Relaxed surfaces of AcPtSn2In (Imm2)

Miller indices refer to the conventional cell with roughly a = 4.8 Å, b = 4.8 Å, c = 11.3 Å. A slab's termination, or an adsorbate's site, needn't be the most stable one. Unless it was free, the lattice is the bulk crystal's, which may come from another functional.

A (112) slab (3 Ac, 3 In, 3 Pt and 6 Sn atoms), relaxed in RPBE with the first 9 atoms held:
15
Lattice="6.6648 0 0 -0.0836 6.9613 0 0 0 23.111" pbc="T T F"
Sn 3.835 0.138 6.455
In 1.293 5.298 6.994
Sn 1.34 1.921 7.076
Ac 4.677 3.659 7.392
Pt 6.06 0.092 7.977
Sn 2.169 3.587 9.618
Ac 2.951 0.115 10.071
In 6.314 1.856 10.102
Sn 6.293 5.337 10.115
Pt 4.45 3.606 10.908
Ac 1.275 3.373 12.85
Sn 0.055 6.84 12.824
Pt 2.689 0.423 13.054
Sn 4.722 2.117 13.287
In 4.283 5.223 13.284

A (112) slab with C added as an adsorbate (3 Ac, 1 C, 3 In, 3 Pt and 6 Sn atoms), relaxed in RPBE with the first 9 atoms held:
16
Lattice="6.6648 0 0 -0.0836 6.9613 0 0 0 23.111" pbc="T T F"
Sn 4.719 2.116 7.275
In 4.276 5.242 7.277
Pt 2.679 0.434 7.545
Ac 1.272 3.383 7.756
Sn 0.047 6.85 7.795
Pt 4.415 3.614 9.618
Ac 2.951 0.115 10.54
In 6.314 1.856 10.509
Sn 6.293 5.337 10.496
Sn 2.092 3.68 10.987
Pt 6.279 0 12.57
C 3.197 1.277 13.064
Ac 4.666 3.313 13.236
Sn 1.191 1.964 13.522
In 1.309 5.185 13.766
Sn 4.058 6.665 14.18

A (112) slab with C added as an adsorbate (3 Ac, 1 C, 3 In, 3 Pt and 6 Sn atoms), relaxed in RPBE with the first 9 atoms held:
16
Lattice="6.6648 0 0 -0.0836 6.9613 0 0 0 23.111" pbc="T T F"
Sn 4.719 2.116 7.275
In 4.276 5.242 7.277
Pt 2.679 0.434 7.545
Ac 1.272 3.383 7.756
Sn 0.047 6.85 7.795
Pt 4.415 3.614 9.618
Ac 2.951 0.115 10.54
In 6.314 1.856 10.509
Sn 6.293 5.337 10.496
Sn 2.091 3.505 10.96
Pt 6.33 0.206 12.578
C 3.214 5.996 13.096
Ac 4.624 3.963 13.221
Sn 1.377 2.095 13.614
In 1.192 5.26 13.642
Sn 4.188 0.618 14.205

A (112) slab (3 Ac, 3 In, 3 Pt and 6 Sn atoms), relaxed in RPBE with the first 9 atoms held:
15
Lattice="6.6648 0 0 -0.0836 6.9613 0 0 0 23.111" pbc="T T F"
Sn 4.719 2.116 7.275
In 4.276 5.242 7.277
Pt 2.679 0.434 7.545
Ac 1.272 3.383 7.756
Sn 0.047 6.85 7.795
Pt 4.415 3.614 9.618
Ac 2.951 0.115 10.54
In 6.314 1.856 10.509
Sn 6.293 5.337 10.496
Sn 2.138 3.605 11.032
Pt 6.052 0.086 12.634
Ac 4.676 3.674 13.221
Sn 1.324 1.911 13.551
In 1.283 5.315 13.658
Sn 3.835 0.149 14.165

A (112) slab with CH3 added as an adsorbate (3 Ac, 1 C, 3 H, 3 In, 3 Pt and 6 Sn atoms), relaxed in RPBE with the first 9 atoms held:
19
Lattice="6.6648 0 0 -0.0836 6.9613 0 0 0 23.111" pbc="T T F"
Sn 4.719 2.116 7.275
In 4.276 5.242 7.277
Pt 2.679 0.434 7.545
Ac 1.272 3.383 7.756
Sn 0.047 6.85 7.795
Pt 4.415 3.614 9.618
Ac 2.951 0.115 10.54
In 6.314 1.856 10.509
Sn 6.293 5.337 10.496
Sn 2.116 3.582 11.034
Pt 6.08 0.116 12.637
Ac 4.722 3.599 13.12
Sn 1.292 1.952 13.581
In 1.197 5.265 13.687
Sn 3.805 0.085 14.078
C 4.001 0.245 16.305
H 4.469 1.203 16.563
H 4.564 6.39 16.653
H 3.016 0.174 16.781
